Relaxed structures: P63/mmc Cr2AlC(10-10) on R3m BaTiO3(11-20)

2 cells of Cr2AlC(10-10) on 3 of BaTiO3(11-20), with [1-210] along [1-102]; the film is strained by +0.3% and −4.8% in the plane and +2.2% along its normal. The learned potential PET-MAD placed the film on the substrate, for up to three pairs of terminations. DFT then relaxed up to 6 Å on each side of the interface, with the rest of the substrate held and the rest of the film rigid, and the same atoms of each slab alone.

The strained slab of P63/mmc Cr2AlC(10-10) alone (20 Al, 20 C and 40 Cr atoms), relaxed in r2SCAN+rVV10:
80
Lattice="0.0153 5.6645 0 -12.0047 0 0 0 0 26.88" pbc="T T F"
Al -0.58 2.67 6.873
Al -0.572 5.502 6.873
Cr -10.622 1.254 7.867
Cr -2.551 1.253 7.867
Cr -10.614 4.087 7.867
Cr -2.543 4.086 7.867
C -9.455 2.669 8.359
C -3.709 2.671 8.36
C -9.448 5.501 8.36
C -3.702 5.503 8.359
Cr -8.56 1.252 9.338
Cr -4.612 1.256 9.338
Cr -8.553 4.085 9.338
Cr -4.605 4.088 9.338
Al -0.584 1.254 9.356
Al -0.576 4.087 9.356
Cr -10.571 2.672 10.128
Al -6.582 2.67 10.081
Cr -2.594 2.669 10.129
Cr -10.563 5.504 10.129
Al -6.575 5.503 10.081
Cr -2.587 5.501 10.129
C -9.532 1.254 10.958
C -3.641 1.254 10.957
C -9.524 4.086 10.958
C -3.634 4.086 10.957
Cr -8.525 2.668 11.832
Cr -4.64 2.671 11.833
Al -0.58 2.67 11.758
Cr -8.517 5.501 11.832
Cr -4.633 5.503 11.832
Al -0.573 5.503 11.758
Cr -10.607 1.255 12.606
Al -6.586 1.254 12.641
Cr -2.565 1.252 12.605
Cr -10.6 4.087 12.606
Al -6.579 4.086 12.641
Cr -2.558 4.084 12.605
C -9.583 2.67 13.455
C -3.58 2.67 13.455
C -9.576 5.502 13.455
C -3.573 5.502 13.455
Al -0.586 1.257 14.232
Al -0.579 4.09 14.232
Cr -8.564 1.254 14.285
Cr -4.607 1.254 14.286
Cr -8.557 4.086 14.285
Cr -4.6 4.086 14.286
Cr -10.664 2.67 15.062
Al -6.583 2.672 15.103
Cr -2.502 2.67 15.063
Cr -10.656 5.502 15.062
Al -6.575 5.505 15.103
Cr -2.494 5.502 15.063
C -9.664 1.253 15.917
C -3.511 1.256 15.916
C -9.656 4.085 15.917
C -3.503 4.089 15.916
Cr -8.634 2.668 16.754
Cr -4.532 2.675 16.759
Al -0.582 2.674 16.778
Cr -8.627 5.5 16.754
Cr -4.524 5.508 16.759
Al -0.575 5.506 16.778
Al -6.585 1.258 17.469
Al -6.577 4.09 17.469
Cr -10.627 1.256 17.553
Cr -2.547 1.253 17.551
Cr -10.619 4.088 17.553
Cr -2.54 4.086 17.551
C -9.714 2.673 18.525
C -3.448 2.669 18.526
C -9.706 5.505 18.525
C -3.44 5.502 18.526
Cr -8.528 1.254 18.972
Cr -4.642 1.255 18.972
Cr -8.52 4.086 18.972
Cr -4.634 4.087 18.972
Al -6.581 2.672 19.949
Al -6.573 5.505 19.949
